Relaxed surfaces of GaTe (C2/m)

Miller indices refer to the conventional cell with roughly a = 17.6 Å, b = 4.1 Å, c = 10.6 Å, beta = 104.8°. A slab's termination, or an adsorbate's site, needn't be the most stable one. Unless it was free, the lattice is the bulk crystal's, which may come from another functional.

A (20-1) slab (18 Ga and 18 Te atoms), relaxed in r2SCAN+rVV10 with the first 12 atoms held:
36
Lattice="4.082 0 0 2.041 11.8216 0 0 0 34.7348" pbc="T T F"
Te 2.041 5.426 14.681
Te 4.082 1.773 15.412
Te 4.082 9.068 15.52
Ga 4.082 4.363 16.025
Ga 2.041 7.522 16.291
Ga 2.041 1.168 17.04
Ga 4.082 10.654 17.695
Ga 4.082 4.299 18.444
Ga 2.041 7.458 18.709
Te 2.041 2.753 19.215
Te 2.041 10.049 19.323
Te 4.082 6.396 20.054
Te 4.082 9.896 7.137
Te 2.041 6.235 7.874
Te 4.082 1.726 7.972
Ga 2.041 8.823 8.474
Ga 2.041 0.183 8.741
Ga 4.082 5.643 9.5
Ga 4.082 3.303 10.146
Ga 2.041 8.775 10.893
Ga 2.041 0.116 11.16
Te 4.082 7.236 11.666
Te 2.041 2.7 11.772
Te 2.041 10.872 12.496
Te 4.082 0.949 22.238
Te 4.082 9.121 22.963
Te 2.041 4.585 23.069
Ga 4.082 11.706 23.575
Ga 4.082 3.047 23.842
Ga 2.041 8.519 24.589
Ga 2.041 6.179 25.234
Ga 4.082 11.639 25.994
Ga 4.082 2.998 26.261
Te 2.041 10.096 26.763
Te 4.082 5.587 26.861
Te 2.041 1.926 27.598
